Relaxed crystal structures

Sr4Se3 (R-3m), relaxed in r2SCAN:
{"group": "R-3m", "cell": {"a": 4.41, "c": 43.488}, "sites": [["Sr", "6c", 0, 0, 0.1258], ["Sr", "6c", 0, 0, 0.375], ["Se", "3a", 0, 0, 0], ["Se", "6c", 0, 0, 0.2495]]}

Sr4Se3 (R-3m), relaxed in PBEsol:
{"group": "R-3m", "cell": {"a": 4.349, "c": 42.905}, "sites": [["Sr", "6c", 0, 0, 0.1254], ["Sr", "6c", 0, 0, 0.3748], ["Se", "3a", 0, 0, 0], ["Se", "6c", 0, 0, 0.2492]]}

In3Se2 (R-3m), relaxed in r2SCAN:
{"group": "R-3m", "cell": {"a": 4.104, "c": 27.754}, "sites": [["In", "3a", 0, 0, 0], ["In", "6c", 0, 0, 0.2051], ["Se", "6c", 0, 0, 0.4061]]}

In3Se2 (R-3m), relaxed in r2SCAN:
{"group": "R-3m", "cell": {"a": 3.993, "c": 30.91}, "sites": [["In", "3a", 0, 0, 0], ["In", "6c", 0, 0, 0.4062], ["Se", "6c", 0, 0, 0.2171]]}

Sr4Se3 (Pm-3m), relaxed in r2SCAN:
{"group": "Pm-3m", "cell": {"a": 6.259}, "sites": [["Sr", "1a", 0, 0, 0], ["Sr", "3c", 0, 0.5, 0.5], ["Se", "3d", 0.5, 0, 0]]}
